Tetragonal CuAl2PS2 from first principles

CuAl2PS2 was modelled from CuIn2PTe2 (I-4m2; itself a constructed crystal) by replacing In by Al, then replacing Te by S.

How was it computed?
VASP relaxed the cell in HSE06, with PBE PAW potentials (Al, P, S, Cu), a 500 eV cutoff, Gaussian smearing of 0.02 eV, 25% exact exchange screened at 0.2 1/Å, and energies, forces and stresses corrected to twice the k-points along each axis by r2SCAN's change. A copy was also relaxed with r2SCAN (VASP) and the machine-learned potential PET-MAD-S 1.6+D3(BJ).

Computing times, on virtual CPUs of a shared AMD EPYC server
Method | k-points | One run
HSE06 (VASP) | 4×4×4 | not given
r2SCAN (VASP) | 7×7×7 | not given
revTPSS (VASP) | 7×7×7 | not given
TASK (GPAW) | 7×7×7 | 4.9 min on 2 CPUs
HSE12 (VASP) | 4×4×4 | not given
PET-MAD-S 1.6+D3(BJ) | n/a | under 1 s on 1 CPU
One run is the wall time to compute the 6-atom cell from scratch, at fixed geometry with those k-points, plus any analysis of its bands, orbitals and charges, which differs between methods. Semilocal runs correct the energies, forces and stresses of HSE06 (VASP) for a coarse k-mesh, and a single run's time leaves them out.

The formation energy's elemental references include orthorhombic P and the S8 molecule. The HSE06 k-mesh is coarse, which can put its gap about 0.05 eV off.

Where are the atoms?
The crystal is tetragonal (I-4m2). Its primitive cell in extended XYZ format, in Å:
6
Lattice="0 -3.7774 0 -3.7774 0 0 1.8887 -1.8887 -8.0905" pbc="T T T"
P 0 -1.889 -4.045
Cu 0 0 0
Al -1.889 -1.889 -2.66
Al 0 -3.777 -5.431
S -1.889 -3.777 -6.729
S -1.889 -3.777 -1.362

What does the calculation predict?
Band gap (eV): HSE06 gives 2.32, r2SCAN gives 1.50
Formation energy (eV/atom): HSE06 gives −0.871, r2SCAN gives −0.887, PET-MAD-S 1.6+D3(BJ) gives −0.908
Volume per atom (Å³): HSE06 gives 19.24, r2SCAN gives 19.03, PET-MAD-S 1.6+D3(BJ) gives 18.78
Bulk modulus (GPa): PET-MAD-S 1.6+D3(BJ) gives 84

In HSE06 the gap is direct; the valence edge is mainly Cu d and S p; the conduction edge is mainly S s, Al s and Al p.

What is known of its stability?
At 0 K, PET-MAD-S 1.6+D3(BJ) finds no imaginary vibration in a supercell of 24 atoms.